Relaxed structures from a DFT study of these cases:
- a layer of atomic N on the Mo(110) surface; 10.7 N atoms/nm²
- subsurface interstitial N under the Mo(110) surface
- inward diffusion of N at the Mo(110) surface
- outward diffusion of N at the Mo(110) surface
- the transition state for diffusion of N into the Mo(110) surface

They can include metastable forms, forms that only their symmetry keeps from distorting, and reference structures, such as a clean host or a free molecule. Many lattices were held, and may come from another functional. Learned potentials proposed many of the starting structures, and made any amorphous part.

A slab (48 Mo and 6 N atoms), relaxed in rev-vdW-DF2 with the first 16 atoms held:
54
Lattice="7.7127 0 0 -2.5709 7.2716 0 0 0 24.6" pbc="T T F"
Mo 0 0 5.5
Mo 2.571 0.909 5.5
Mo 5.142 1.818 5.5
Mo 0 2.727 5.5
Mo 2.571 3.636 5.5
Mo 5.142 4.545 5.5
Mo 0 5.454 5.5
Mo 2.571 6.363 5.5
Mo 3.856 0 7.727
Mo 6.427 0.909 7.727
Mo 1.286 1.818 7.727
Mo 3.856 2.727 7.727
Mo -1.286 3.636 7.727
Mo 1.286 4.545 7.727
Mo 3.856 5.454 7.727
Mo -1.286 6.363 7.727
Mo 0.004 0.003 9.964
Mo 2.574 0.913 9.954
Mo 5.139 1.815 9.962
Mo -0.003 2.727 9.956
Mo 2.569 3.633 9.962
Mo 5.139 4.541 9.959
Mo 0.001 5.458 9.964
Mo 2.572 6.36 9.956
Mo 3.855 0.005 12.186
Mo 6.423 0.912 12.174
Mo 1.291 1.819 12.186
Mo 3.863 2.736 12.194
Mo 6.422 3.646 12.181
Mo 1.29 4.542 12.174
Mo 3.867 5.452 12.181
Mo -1.286 6.361 12.161
Mo 0.012 0.031 14.4
Mo 2.568 0.904 14.382
Mo 5.126 1.838 14.436
Mo -0.012 2.748 14.404
Mo 2.595 3.627 14.436
Mo 5.164 4.577 14.425
Mo 0.025 5.475 14.4
Mo 2.595 6.358 14.404
Mo 6.482 0.906 16.6
Mo 1.264 4.595 16.6
Mo 1.109 2.058 16.715
Mo 3.778 2.616 16.662
Mo -1.168 6.529 16.75
Mo 1.571 7.185 16.714
Mo 6.355 3.657 16.752
Mo 3.901 5.392 16.753
N 2.642 1.009 17.341
N -0.297 5.105 17.706
N 4.912 6.875 17.705
N -0.386 2.335 17.841
N 4.696 3.915 17.778
N 2.33 5.868 17.841

A slab (48 Mo and 6 N atoms), relaxed in rev-vdW-DF2 with the first 16 atoms held:
54
Lattice="7.7127 0 0 -2.5709 7.2716 0 0 0 24.6" pbc="T T F"
Mo 0 0 5.5
Mo 2.571 0.909 5.5
Mo 5.142 1.818 5.5
Mo 0 2.727 5.5
Mo 2.571 3.636 5.5
Mo 5.142 4.545 5.5
Mo 0 5.454 5.5
Mo 2.571 6.363 5.5
Mo 3.856 0 7.727
Mo 6.427 0.909 7.727
Mo 1.286 1.818 7.727
Mo 3.856 2.727 7.727
Mo -1.286 3.636 7.727
Mo 1.286 4.545 7.727
Mo 3.856 5.454 7.727
Mo -1.286 6.363 7.727
Mo 7.709 0.003 9.954
Mo 2.574 0.905 9.958
Mo 5.145 1.821 9.955
Mo 0.001 2.727 9.964
Mo 2.569 3.632 9.953
Mo 5.139 4.549 9.958
Mo 0 5.45 9.951
Mo 2.57 6.359 9.975
Mo 6.425 0.913 12.189
Mo 1.289 1.827 12.18
Mo 3.855 2.731 12.168
Mo 6.426 3.627 12.173
Mo 1.278 4.541 12.224
Mo 3.844 5.458 12.173
Mo -1.267 6.359 12.172
Mo 1.294 7.27 12.16
Mo 7.704 0.009 14.377
Mo 2.633 0.878 14.382
Mo 5.151 1.844 14.385
Mo 5.127 4.569 14.375
Mo 0.012 5.461 14.377
Mo 0.012 2.744 14.475
Mo 2.594 3.634 14.462
Mo 2.557 6.38 14.486
Mo 1.647 1.666 16.526
Mo -1.385 4.009 16.526
Mo 3.801 5.528 16.63
Mo 6.438 1.085 16.72
Mo 4.009 2.684 16.748
Mo -1.499 6.545 16.722
N -0.035 2.633 16.751
Mo 1.246 7.006 16.852
Mo 1.433 4.213 16.976
N -0.088 5.427 17.434
N 4.801 1.177 17.746
N 4.751 6.995 17.818
N 2.429 2.879 17.941
N 2.381 5.677 17.884

A slab (48 Mo and 6 N atoms), relaxed in rev-vdW-DF2 with the first 16 atoms held:
54
Lattice="7.7127 0 0 -2.5709 7.2716 0 0 0 24.6" pbc="T T F"
Mo 0 0 5.5
Mo 2.571 0.909 5.5
Mo 5.142 1.818 5.5
Mo 0 2.727 5.5
Mo 2.571 3.636 5.5
Mo 5.142 4.545 5.5
Mo 0 5.454 5.5
Mo 2.571 6.363 5.5
Mo 3.856 0 7.727
Mo 6.427 0.909 7.727
Mo 1.286 1.818 7.727
Mo 3.856 2.727 7.727
Mo -1.286 3.636 7.727
Mo 1.286 4.545 7.727
Mo 3.856 5.454 7.727
Mo -1.286 6.363 7.727
Mo 0.003 0 9.962
Mo 2.571 0.914 9.964
Mo 5.143 1.813 9.955
Mo -0.001 2.731 9.959
Mo 2.573 3.635 9.954
Mo 5.137 4.545 9.964
Mo -0.003 5.454 9.959
Mo 2.568 6.361 9.959
Mo 3.872 0 12.181
Mo 6.419 0.912 12.162
Mo 1.289 1.824 12.176
Mo 3.866 2.736 12.217
Mo -1.284 3.633 12.179
Mo 1.3 4.547 12.168
Mo 3.854 5.448 12.184
Mo -1.295 6.36 12.187
Mo -0.05 2.745 14.343
Mo 0.02 0.016 14.399
Mo 2.579 0.91 14.377
Mo 0.013 5.467 14.392
Mo 2.626 6.365 14.392
Mo 5.128 1.817 14.472
Mo 2.6 3.636 14.46
Mo 5.17 4.576 14.481
Mo 1.285 2.007 16.411
Mo -1.289 3.678 16.626
Mo 1.485 7.178 16.58
Mo 6.542 0.818 16.732
Mo 1.042 4.764 16.687
Mo 3.913 5.254 16.721
N 2.58 3.647 16.76
Mo -1.236 6.579 16.796
Mo 4.039 2.387 17.036
N 2.458 0.885 17.499
N 4.937 3.884 17.85
N 4.83 6.664 17.787
N -0.379 5.102 17.852
N 5.057 0.996 17.97

A slab (48 Mo and 6 N atoms), relaxed in rev-vdW-DF2 with the first 16 atoms held:
54
Lattice="7.7127 0 0 -2.5709 7.2716 0 0 0 24.6" pbc="T T F"
Mo 0 0 5.5
Mo 2.571 0.909 5.5
Mo 5.142 1.818 5.5
Mo 0 2.727 5.5
Mo 2.571 3.636 5.5
Mo 5.142 4.545 5.5
Mo 0 5.454 5.5
Mo 2.571 6.363 5.5
Mo 3.856 0 7.727
Mo 6.427 0.909 7.727
Mo 1.286 1.818 7.727
Mo 3.856 2.727 7.727
Mo -1.286 3.636 7.727
Mo 1.286 4.545 7.727
Mo 3.856 5.454 7.727
Mo -1.286 6.363 7.727
Mo 2.57 0.913 9.955
Mo 5.144 1.814 9.957
Mo 0.001 2.728 9.968
Mo 2.571 3.637 9.957
Mo 5.142 4.54 9.956
Mo 0.002 5.46 9.962
Mo 2.571 6.364 9.96
Mo 5.139 7.267 9.961
Mo 3.863 0.005 12.189
Mo 6.421 0.905 12.187
Mo 1.279 1.815 12.171
Mo 3.857 2.725 12.202
Mo -1.28 3.634 12.176
Mo 1.291 4.546 12.173
Mo 3.859 5.457 12.186
Mo -1.287 6.376 12.166
Mo -0.015 0.046 14.424
Mo 5.156 1.852 14.433
Mo 0.002 2.738 14.397
Mo 2.588 3.593 14.383
Mo 5.155 4.578 14.41
Mo -0.002 5.436 14.363
Mo 2.561 6.38 14.441
Mo 2.559 0.872 14.457
Mo 1.336 4.647 16.471
Mo 3.897 2.7 16.599
N 2.525 6.392 16.625
Mo 6.364 0.812 16.669
Mo 4.078 5.252 16.734
Mo -1.381 6.435 16.681
Mo 3.505 0.155 16.829
Mo 1.198 1.979 16.789
Mo -1.18 3.668 16.759
N 0.014 5.477 17.644
N -0.426 2.209 17.783
N 4.864 3.87 17.84
N 4.847 6.794 17.825
N 2.769 1.639 17.864

A slab (48 Mo and 6 N atoms), relaxed in rev-vdW-DF2 with the first 16 atoms held:
54
Lattice="7.7127 0 0 -2.5709 7.2716 0 0 0 24.6" pbc="T T F"
Mo 0 0 5.5
Mo 2.571 0.909 5.5
Mo 5.142 1.818 5.5
Mo 0 2.727 5.5
Mo 2.571 3.636 5.5
Mo 5.142 4.545 5.5
Mo 0 5.454 5.5
Mo 2.571 6.363 5.5
Mo 3.856 0 7.727
Mo 6.427 0.909 7.727
Mo 1.286 1.818 7.727
Mo 3.856 2.727 7.727
Mo -1.286 3.636 7.727
Mo 1.286 4.545 7.727
Mo 3.856 5.454 7.727
Mo -1.286 6.363 7.727
Mo -0.002 0.003 9.954
Mo 2.568 0.91 9.959
Mo 5.139 1.816 9.962
Mo -0.006 2.733 9.962
Mo 2.569 3.63 9.956
Mo 5.141 4.547 9.968
Mo -0.001 5.46 9.96
Mo 2.57 6.361 9.96
Mo 3.87 0.006 12.2
Mo 6.425 0.92 12.178
Mo 1.29 1.807 12.166
Mo 3.859 2.716 12.196
Mo 6.422 3.637 12.174
Mo 1.29 4.546 12.175
Mo 3.857 5.462 12.165
Mo -1.282 6.373 12.187
Mo 2.611 3.626 14.336
Mo 7.68 0.027 14.385
Mo -0.017 2.742 14.412
Mo 5.151 4.586 14.418
Mo 0.012 5.452 14.37
Mo 2.569 6.396 14.433
Mo 2.55 0.903 14.493
Mo 5.154 1.864 14.473
Mo 1.478 4.451 16.496
N 2.496 0.956 16.679
Mo 0.974 2.114 16.714
Mo 3.847 2.544 16.705
Mo 3.921 5.344 16.657
Mo -1.365 6.597 16.65
Mo 6.359 0.912 16.805
Mo -1.275 3.887 16.772
Mo 1.391 6.947 16.79
N 0.083 5.465 17.486
N 4.752 1.142 17.846
N 4.744 3.968 17.751
N 4.815 6.797 17.77
N -0.464 2.459 17.881

A slab (48 Mo and 6 N atoms), relaxed in rev-vdW-DF2 with the first 16 atoms held:
54
Lattice="7.7127 0 0 -2.5709 7.2716 0 0 0 24.6" pbc="T T F"
Mo 0 0 5.5
Mo 2.571 0.909 5.5
Mo 5.142 1.818 5.5
Mo 0 2.727 5.5
Mo 2.571 3.636 5.5
Mo 5.142 4.545 5.5
Mo 0 5.454 5.5
Mo 2.571 6.363 5.5
Mo 3.856 0 7.727
Mo 6.427 0.909 7.727
Mo 1.286 1.818 7.727
Mo 3.856 2.727 7.727
Mo -1.286 3.636 7.727
Mo 1.286 4.545 7.727
Mo 3.856 5.454 7.727
Mo -1.286 6.363 7.727
Mo -0.002 0.007 9.956
Mo 2.568 0.907 9.953
Mo 5.144 1.822 9.965
Mo -0.003 2.728 9.96
Mo 2.57 3.635 9.954
Mo 5.143 4.544 9.957
Mo -0.009 5.455 9.956
Mo 2.569 6.363 9.959
Mo 6.426 0.93 12.182
Mo 1.271 1.812 12.186
Mo 3.877 2.702 12.175
Mo -1.272 3.636 12.208
Mo 1.269 4.541 12.174
Mo 3.866 5.469 12.154
Mo -1.282 6.354 12.184
Mo 1.28 7.263 12.193
Mo 2.637 3.7 14.287
Mo 2.524 0.889 14.448
Mo 5.12 1.859 14.45
Mo 5.149 4.553 14.433
Mo 2.552 6.388 14.364
Mo 5.085 7.229 14.39
Mo -0.015 5.45 14.476
Mo 0.004 2.656 14.557
N 1.83 2.388 15.699
Mo 1.472 4.316 16.501
Mo 1.3 7.078 16.631
Mo 6.28 0.966 16.674
Mo 3.842 5.391 16.658
Mo -1.45 6.832 16.688
Mo 3.656 2.48 16.754
Mo 6.302 3.817 16.839
N -0.078 5.434 16.818
Mo 0.913 2.049 17.548
N 2.626 0.945 17.717
N 4.554 3.903 17.738
N 4.62 6.875 17.752
N 6.828 2.384 18.085

A slab (48 Mo and 6 N atoms), relaxed in rev-vdW-DF2 with the first 16 atoms held:
54
Lattice="7.7127 0 0 -2.5709 7.2716 0 0 0 24.6" pbc="T T F"
Mo 0 0 5.5
Mo 2.571 0.909 5.5
Mo 5.142 1.818 5.5
Mo 0 2.727 5.5
Mo 2.571 3.636 5.5
Mo 5.142 4.545 5.5
Mo 0 5.454 5.5
Mo 2.571 6.363 5.5
Mo 3.856 0 7.727
Mo 6.427 0.909 7.727
Mo 1.286 1.818 7.727
Mo 3.856 2.727 7.727
Mo -1.286 3.636 7.727
Mo 1.286 4.545 7.727
Mo 3.856 5.454 7.727
Mo -1.286 6.363 7.727
Mo 7.709 0.003 9.951
Mo 2.57 0.907 9.951
Mo 5.139 1.82 9.964
Mo -0.004 2.731 9.963
Mo 2.569 3.633 9.956
Mo 5.145 4.549 9.958
Mo -0.001 5.451 9.956
Mo 2.569 6.362 9.961
Mo 6.426 0.935 12.179
Mo 1.279 1.819 12.176
Mo 3.885 2.717 12.178
Mo -1.266 3.648 12.2
Mo 1.272 4.547 12.172
Mo 3.856 5.459 12.155
Mo -1.276 6.369 12.2
Mo 1.281 7.267 12.193
Mo 2.645 3.688 14.333
Mo 2.599 0.975 14.435
Mo 5.14 1.853 14.448
Mo 5.173 4.539 14.419
Mo 2.57 6.387 14.371
Mo 5.083 7.222 14.372
Mo 0.07 2.74 14.526
Mo -0.013 5.466 14.503
N 0.95 1.277 15.646
Mo 1.572 4.33 16.525
Mo 3.927 5.43 16.624
Mo 1.381 7.148 16.636
Mo 6.271 0.971 16.716
Mo -1.396 6.857 16.724
Mo 3.705 2.6 16.803
Mo -1.32 3.882 16.794
N -0.015 5.479 16.82
Mo 0.963 2.136 17.501
N 2.682 1.091 17.675
N 4.665 3.979 17.735
N 4.686 6.882 17.785
N 6.853 2.409 18.038

A slab (48 Mo and 6 N atoms), relaxed in rev-vdW-DF2 with the first 16 atoms held:
54
Lattice="7.7127 0 0 -2.5709 7.2716 0 0 0 24.6" pbc="T T F"
Mo 0 0 5.5
Mo 2.571 0.909 5.5
Mo 5.142 1.818 5.5
Mo 0 2.727 5.5
Mo 2.571 3.636 5.5
Mo 5.142 4.545 5.5
Mo 0 5.454 5.5
Mo 2.571 6.363 5.5
Mo 3.856 0 7.727
Mo 6.427 0.909 7.727
Mo 1.286 1.818 7.727
Mo 3.856 2.727 7.727
Mo -1.286 3.636 7.727
Mo 1.286 4.545 7.727
Mo 3.856 5.454 7.727
Mo -1.286 6.363 7.727
Mo 7.707 0.007 9.949
Mo 2.57 0.913 9.945
Mo 5.143 4.544 9.949
Mo 5.141 1.811 9.958
Mo 0.001 2.73 9.971
Mo 2.569 3.637 9.959
Mo 0.004 5.456 9.962
Mo 2.57 6.357 9.965
Mo 3.852 0.01 12.19
Mo 6.426 0.917 12.19
Mo 1.287 1.81 12.178
Mo 3.887 2.707 12.171
Mo 6.415 3.644 12.171
Mo 1.299 4.542 12.214
Mo 3.878 5.461 12.178
Mo -1.315 6.383 12.157
N 1.332 4.562 14.338
Mo 2.58 0.891 14.428
Mo 0.004 2.808 14.376
Mo -0.299 5.656 14.416
Mo 2.563 6.313 14.393
Mo 7.64 0.113 14.499
Mo 5.217 1.792 14.485
Mo 2.889 3.388 14.474
Mo 5.143 4.598 14.451
Mo 1.323 4.552 16.44
Mo 1.354 7.144 16.617
Mo 6.33 0.857 16.742
Mo 1.065 2.009 16.731
Mo 3.867 5.355 16.7
Mo 3.74 2.508 16.836
Mo 6.36 3.769 16.781
Mo -1.323 6.608 16.863
N 2.539 1.006 17.576
N 0.027 5.328 17.612
N -0.451 2.352 17.818
N 4.67 3.921 17.776
N 4.706 6.778 17.826

A slab (48 Mo and 6 N atoms), relaxed in rev-vdW-DF2 with the first 16 atoms held:
54
Lattice="7.7127 0 0 -2.5709 7.2716 0 0 0 24.6" pbc="T T F"
Mo 0 0 5.5
Mo 2.571 0.909 5.5
Mo 5.142 1.818 5.5
Mo 0 2.727 5.5
Mo 2.571 3.636 5.5
Mo 5.142 4.545 5.5
Mo 0 5.454 5.5
Mo 2.571 6.363 5.5
Mo 3.856 0 7.727
Mo 6.427 0.909 7.727
Mo 1.286 1.818 7.727
Mo 3.856 2.727 7.727
Mo -1.286 3.636 7.727
Mo 1.286 4.545 7.727
Mo 3.856 5.454 7.727
Mo -1.286 6.363 7.727
Mo 2.572 0.91 9.954
Mo 5.143 1.815 9.962
Mo 0.005 2.728 9.962
Mo 2.571 3.638 9.957
Mo 5.144 4.547 9.957
Mo -0.002 5.45 9.96
Mo 2.571 6.361 9.957
Mo -2.564 7.268 9.957
Mo 6.437 0.914 12.168
Mo 1.284 1.825 12.183
Mo 3.847 2.741 12.188
Mo -1.279 3.635 12.196
Mo 1.283 4.543 12.183
Mo 3.875 5.455 12.194
Mo -1.281 6.368 12.184
Mo 1.282 7.252 12.163
Mo 5.07 1.722 14.315
Mo 7.683 0.069 14.429
Mo 2.55 0.898 14.429
Mo 2.62 3.604 14.431
Mo 0.06 5.496 14.39
Mo 2.609 6.354 14.395
Mo -0.009 2.799 14.465
Mo 5.217 4.619 14.523
N 5.95 2.972 15.66
Mo 1.434 4.595 16.554
Mo 3.872 0.009 16.655
Mo 6.454 1.068 16.697
Mo 4.074 2.833 16.694
Mo 3.812 5.567 16.714
Mo -1.376 6.589 16.705
Mo 1.437 1.974 16.825
Mo -1.156 3.935 17.272
N 0.12 5.652 17.62
N 3.098 1.503 17.72
N 4.766 7.01 17.771
N -0.094 2.477 17.903
N 4.756 4.249 17.914

A slab (48 Mo and 6 N atoms), relaxed in rev-vdW-DF2 with the first 16 atoms held:
54
Lattice="7.7127 0 0 -2.5709 7.2716 0 0 0 24.6" pbc="T T F"
Mo 0 0 5.5
Mo 2.571 0.909 5.5
Mo 5.142 1.818 5.5
Mo 0 2.727 5.5
Mo 2.571 3.636 5.5
Mo 5.142 4.545 5.5
Mo 0 5.454 5.5
Mo 2.571 6.363 5.5
Mo 3.856 0 7.727
Mo 6.427 0.909 7.727
Mo 1.286 1.818 7.727
Mo 3.856 2.727 7.727
Mo -1.286 3.636 7.727
Mo 1.286 4.545 7.727
Mo 3.856 5.454 7.727
Mo -1.286 6.363 7.727
Mo 2.545 3.6 9.926
Mo 5.163 4.543 9.938
Mo 2.564 6.374 9.939
Mo 0 0.005 9.951
Mo 2.569 0.915 9.973
Mo 5.146 1.823 9.984
Mo 0.006 2.729 9.98
Mo -0.003 5.469 9.969
Mo 3.76 5.329 11.997
Mo 3.866 0.022 12.225
Mo 6.493 0.93 12.246
Mo 1.317 1.868 12.226
Mo 3.915 2.715 12.193
Mo -1.266 3.67 12.196
Mo 1.258 4.594 12.194
Mo -1.293 6.435 12.261
N 4.597 6.511 13.379
Mo 2.641 3.685 14.387
Mo 5.158 4.688 14.4
Mo 2.723 6.47 14.402
Mo 2.717 1.017 14.456
Mo 5.221 1.967 14.535
Mo 0.039 2.895 14.472
Mo 0.024 5.595 14.572
Mo 0.221 0.3 14.88
Mo 1.701 4.607 16.508
Mo 3.96 0.013 16.598
Mo -1.226 4.028 16.747
Mo 4.028 5.589 16.729
Mo 6.351 1.097 16.843
Mo 3.846 2.749 16.847
Mo 1.13 2.24 16.92
N 0.049 5.634 16.872
Mo -1.353 7 17.206
N 2.709 1.235 17.639
N 4.8 4.077 17.795
N -0.439 2.64 17.907
N 4.631 7.022 18.041

A slab (48 Mo and 6 N atoms), relaxed in rev-vdW-DF2 with the first 16 atoms held:
54
Lattice="7.7127 0 0 -2.5709 7.2716 0 0 0 24.6" pbc="T T F"
Mo 0 0 5.5
Mo 2.571 0.909 5.5
Mo 5.142 1.818 5.5
Mo 0 2.727 5.5
Mo 2.571 3.636 5.5
Mo 5.142 4.545 5.5
Mo 0 5.454 5.5
Mo 2.571 6.363 5.5
Mo 3.856 0 7.727
Mo 6.427 0.909 7.727
Mo 1.286 1.818 7.727
Mo 3.856 2.727 7.727
Mo -1.286 3.636 7.727
Mo 1.286 4.545 7.727
Mo 3.856 5.454 7.727
Mo -1.286 6.363 7.727
Mo 0.028 2.706 9.931
Mo 2.543 6.386 9.927
Mo -0.002 0.008 9.96
Mo 2.573 0.911 9.968
Mo 5.143 1.808 9.967
Mo 2.563 3.637 9.958
Mo 5.141 4.542 10.013
Mo 0.006 5.455 9.964
Mo 3.783 0.053 12.214
Mo 6.424 0.917 12.205
Mo 1.356 1.768 12.196
Mo 3.893 2.781 12.241
Mo -1.005 3.439 12.198
Mo 1.29 4.541 12.19
N 5.145 4.555 12.228
Mo 3.569 5.654 12.186
Mo -1.319 6.323 12.206
Mo 2.584 0.9 14.434
Mo 5.168 4.597 14.444
Mo 0.025 5.463 14.448
Mo 0.001 0.056 14.477
Mo 5.149 1.845 14.502
Mo 0.009 2.742 14.474
Mo 2.584 3.605 14.458
Mo 2.585 6.372 14.452
Mo 1.314 4.578 16.632
Mo 1.409 7.166 16.612
Mo 6.391 0.885 16.737
Mo 1.133 2.003 16.737
Mo 3.892 5.377 16.684
Mo 3.769 2.564 16.763
Mo 6.379 3.741 16.822
Mo -1.245 6.542 16.821
N 2.636 1.03 17.574
N -0.373 2.348 17.848
N 4.677 3.942 17.776
N -0.069 5.272 17.762
N 4.792 6.8 17.779

A slab (48 Mo and 6 N atoms), relaxed in rev-vdW-DF2 with the first 16 atoms held:
54
Lattice="7.7127 0 0 -2.5709 7.2716 0 0 0 24.6" pbc="T T F"
Mo 0 0 5.5
Mo 2.571 0.909 5.5
Mo 5.142 1.818 5.5
Mo 0 2.727 5.5
Mo 2.571 3.636 5.5
Mo 5.142 4.545 5.5
Mo 0 5.454 5.5
Mo 2.571 6.363 5.5
Mo 3.856 0 7.727
Mo 6.427 0.909 7.727
Mo 1.286 1.818 7.727
Mo 3.856 2.727 7.727
Mo -1.286 3.636 7.727
Mo 1.286 4.545 7.727
Mo 3.856 5.454 7.727
Mo -1.286 6.363 7.727
Mo 2.547 0.93 9.938
Mo 5.165 4.523 9.94
Mo 5.135 1.822 9.962
Mo -0.001 2.727 9.966
Mo 2.575 3.628 9.959
Mo -0.01 5.461 9.961
Mo 2.573 6.364 10.003
Mo -2.563 7.269 9.958
Mo 3.561 0.195 12.228
Mo 6.39 0.871 12.196
Mo 1.205 1.869 12.185
Mo 3.862 2.725 12.233
Mo -1.213 3.594 12.19
Mo 1.319 4.584 12.183
Mo 4.144 5.248 12.223
Mo -1.294 6.367 12.204
N 2.573 6.369 12.19
Mo -0.02 2.762 14.431
Mo -0.006 5.465 14.442
Mo 2.604 6.351 14.373
Mo 0.008 0.039 14.478
Mo 2.553 0.912 14.473
Mo 5.135 1.855 14.488
Mo 2.589 3.603 14.454
Mo 5.175 4.565 14.527
Mo 1.295 4.604 16.602
Mo 1.429 7.174 16.592
Mo 6.401 0.871 16.697
Mo 1.113 2.028 16.722
Mo 3.876 5.378 16.703
Mo 3.762 2.569 16.768
Mo 6.374 3.709 16.842
Mo -1.232 6.547 16.844
N 2.605 1.004 17.522
N 4.664 3.933 17.8
N -0.098 5.224 17.768
N 4.79 6.8 17.777
N -0.387 2.327 17.859

A slab (48 Mo and 6 N atoms), relaxed in rev-vdW-DF2 with the first 16 atoms held:
54
Lattice="7.7127 0 0 -2.5709 7.2716 0 0 0 24.6" pbc="T T F"
Mo 0 0 5.5
Mo 2.571 0.909 5.5
Mo 5.142 1.818 5.5
Mo 0 2.727 5.5
Mo 2.571 3.636 5.5
Mo 5.142 4.545 5.5
Mo 0 5.454 5.5
Mo 2.571 6.363 5.5
Mo 3.856 0 7.727
Mo 6.427 0.909 7.727
Mo 1.286 1.818 7.727
Mo 3.856 2.727 7.727
Mo -1.286 3.636 7.727
Mo 1.286 4.545 7.727
Mo 3.856 5.454 7.727
Mo -1.286 6.363 7.727
Mo -0.038 2.751 9.928
Mo 2.602 6.34 9.928
Mo 7.704 0.005 9.963
Mo 2.57 0.917 10.005
Mo 5.141 1.817 9.961
Mo 2.562 3.639 9.959
Mo 5.139 4.545 9.973
Mo 0 5.455 9.96
Mo 6.421 0.918 12.202
Mo 0.992 2.012 12.181
Mo 3.834 2.677 12.244
Mo 6.355 3.698 12.202
Mo 1.297 4.536 12.189
Mo 3.937 5.402 12.209
Mo -1.249 6.407 12.204
Mo 1.566 7.059 12.183
N 2.579 0.919 12.29
Mo 2.565 0.897 14.385
Mo 0.009 5.455 14.448
Mo 2.633 6.335 14.446
Mo -0.01 0.051 14.477
Mo 5.148 1.845 14.496
Mo -0.052 2.783 14.473
Mo 2.575 3.616 14.452
Mo 5.153 4.586 14.487
Mo 1.291 4.591 16.632
Mo 1.444 7.148 16.608
Mo 6.403 0.864 16.732
Mo 1.109 2.031 16.73
Mo 3.766 2.554 16.719
Mo 3.881 5.362 16.707
Mo -1.235 6.544 16.801
Mo 6.359 3.711 16.852
N 2.609 0.992 17.473
N 4.647 3.918 17.795
N -0.112 5.237 17.769
N 4.807 6.784 17.775
N -0.396 2.334 17.869

A slab (48 Mo and 6 N atoms), relaxed in rev-vdW-DF2 with the first 16 atoms held:
54
Lattice="7.7127 0 0 -2.5709 7.2716 0 0 0 24.6" pbc="T T F"
Mo 0 0 5.5
Mo 2.571 0.909 5.5
Mo 5.142 1.818 5.5
Mo 0 2.727 5.5
Mo 2.571 3.636 5.5
Mo 5.142 4.545 5.5
Mo 0 5.454 5.5
Mo 2.571 6.363 5.5
Mo 3.856 0 7.727
Mo 6.427 0.909 7.727
Mo 1.286 1.818 7.727
Mo 3.856 2.727 7.727
Mo -1.286 3.636 7.727
Mo 1.286 4.545 7.727
Mo 3.856 5.454 7.727
Mo -1.286 6.363 7.727
Mo 0.001 0.002 9.954
Mo 2.576 0.908 9.956
Mo 5.136 1.816 9.962
Mo -0.002 2.729 9.955
Mo 2.577 3.641 9.956
Mo 5.141 4.537 9.966
Mo 0 5.452 9.959
Mo 2.57 6.355 9.955
Mo 1.304 1.845 12.131
Mo 6.403 0.915 12.171
Mo 3.86 2.725 12.218
Mo 6.407 3.634 12.186
Mo 1.285 4.538 12.185
Mo 3.859 5.456 12.183
Mo -1.286 6.353 12.177
Mo 1.284 7.265 12.197
Mo 0.077 0.169 14.283
Mo 2.617 0.843 14.403
Mo -0.06 2.775 14.38
Mo 2.594 3.543 14.414
Mo -0.017 5.452 14.402
Mo 5.119 1.799 14.519
Mo 5.11 4.538 14.519
Mo 2.606 6.275 14.468
N 4.353 6.238 15.619
Mo 0.947 1.922 16.646
Mo 1.393 4.365 16.573
Mo 1.18 6.897 16.684
Mo 6.274 0.639 16.829
Mo 3.672 2.291 16.81
Mo 6.385 3.714 16.816
Mo -1.53 6.518 16.759
Mo 3.865 5.045 17.12
N 2.389 0.842 17.49
N -0.106 5.274 17.499
N -0.623 2.121 17.802
N 4.724 3.483 17.913
N 4.552 6.579 18.081

A slab (48 Mo and 6 N atoms), relaxed in rev-vdW-DF2 with the first 16 atoms held:
54
Lattice="7.7127 0 0 -2.5709 7.2716 0 0 0 24.6" pbc="T T F"
Mo 0 0 5.5
Mo 2.571 0.909 5.5
Mo 5.142 1.818 5.5
Mo 0 2.727 5.5
Mo 2.571 3.636 5.5
Mo 5.142 4.545 5.5
Mo 0 5.454 5.5
Mo 2.571 6.363 5.5
Mo 3.856 0 7.727
Mo 6.427 0.909 7.727
Mo 1.286 1.818 7.727
Mo 3.856 2.727 7.727
Mo -1.286 3.636 7.727
Mo 1.286 4.545 7.727
Mo 3.856 5.454 7.727
Mo -1.286 6.363 7.727
Mo 2.574 0.906 9.954
Mo 5.146 1.818 9.969
Mo 0.007 2.729 9.954
Mo 2.578 3.633 9.957
Mo 5.147 4.543 9.957
Mo -0.001 5.452 9.964
Mo 2.575 6.358 9.957
Mo 5.136 7.269 9.956
Mo 6.419 0.915 12.169
Mo 1.271 1.82 12.155
Mo 3.872 2.714 12.176
Mo 6.422 3.646 12.207
Mo 1.281 4.553 12.176
Mo 3.859 5.455 12.195
Mo -1.28 6.364 12.175
Mo 1.292 7.26 12.192
Mo 2.594 3.574 14.345
Mo -0.004 0.026 14.388
Mo 2.576 0.88 14.384
Mo 0.009 2.723 14.385
Mo -0.004 5.433 14.42
Mo 2.611 6.375 14.449
Mo 5.151 1.853 14.455
Mo 5.141 4.57 14.461
Mo 1.75 4.555 16.501
Mo 3.52 0.001 16.633
N 2.739 6.282 16.565
Mo -1.683 6.431 16.599
Mo 6.316 0.817 16.719
Mo 1.259 1.913 16.718
Mo 3.954 2.814 16.696
Mo -1.08 3.685 16.681
N 0.002 5.436 16.867
N 2.902 1.496 17.702
N -0.353 2.215 17.731
N 5.016 3.781 18.032
Mo 3.906 5.272 18.026
N 4.816 6.909 18.045
